Na2TeCl2Br4 (I4/m)

Na2TeCl2Br4 was built from Rb2TeCl2Br4 (I4/m; itself a constructed crystal) by replacing Rb by Na.

PBEsol: plane-wave DFT (our DFT code), gave the structure
HSE06: hybrid DFT (VASP), relaxed for itself
r2SCAN: meta-GGA DFT (VASP), relaxed for itself

Computing times, on virtual CPUs of a shared AMD EPYC server
Method | k-points | One run
PBEsol (our DFT code) | 5×5×5 | 20 s on 1 CPU
r2SCAN (VASP) | 5×5×5 | not given
rMGGAC (VASP) | 5×5×5 | not given
HSE06 (VASP) | 2×2×2 | not given
One run is the wall time to compute the 9-atom cell from scratch, at fixed geometry with those k-points, plus any analysis of its bands, orbitals and charges, which differs between methods. Semilocal runs correct the energies, forces and stresses of HSE06 (VASP) for a coarse k-mesh, and a single run's time leaves them out.

A machine-learned potential finds that this structure, once disturbed, distorts and gains at least 61 meV per atom. Spin-orbit coupling is left out of the properties listed below, though the crystal holds Te. The formation energy's elemental references include the Br2 molecule. The HSE06 k-mesh is coarse, which can put its gap about 0.05 eV off.

{"space_group": "I4/m (No. 87)", "abc_angstrom": [7.496, 7.496, 9.602], "angles": [90, 90, 90], "sites": [["Cl", "4e", 0, 0, 0.2616], ["Br", "8h", 0.1728, 0.3189, 0], ["Na", "4d", 0, 0.5, 0.25], ["Te", "2a", 0, 0, 0]]}

Na has 4 Br at 3.05 Å; Te has 4 Br at 2.72 and 2 Cl at 2.51 Å.

Property | PBEsol | HSE06 | r2SCAN
Band gap (eV) | 2.20 | 3.14 | 2.50
Formation energy (eV/atom) | −1.055 | −1.021 | −1.152
Volume per atom (Å³) | 29.97 | 32.46 | 31.19
Harmonic-mean electron mass (m_e) | 0.961 | n/a | n/a
Harmonic-mean hole mass (m_e) | 1.41 | 2.26 | 1.75
Mean electronic permittivity | 4.06 | n/a | n/a

In PBEsol the gap is indirect; the valence edge is mainly Br p and Cl p; the conduction edge is mainly Te p and Br p. LDA in the program GPAW disagrees on the volume per atom, giving 27.47 Å³. The machine-learned potential PET-OMat-S has no result, as it relaxes the crystal to another structure.

At 0 K, PBEsol finds it unstable, with imaginary vibration at the zone centre (down to 54i cm⁻¹).